Relaxed crystal structures

YNbRu2 (P4/mmm), relaxed in r2SCAN:
{"group": "P4/mmm", "cell": {"a": 3.227, "c": 6.77}, "sites": [["Y", "1a", 0, 0, 0], ["Nb", "1b", 0, 0, 0.5], ["Ru", "2h", 0.5, 0.5, 0.2809]]}

YRu2 (P63/mmc), relaxed in PBEsol:
{"group": "P6_3/mmc", "cell": {"a": 5.2, "c": 8.822}, "sites": [["Y", "4f", "1/3", "2/3", 0.0668], ["Ru", "2a", 0, 0, 0], ["Ru", "6h", 0.8297, 0.6594, 0.25]]}
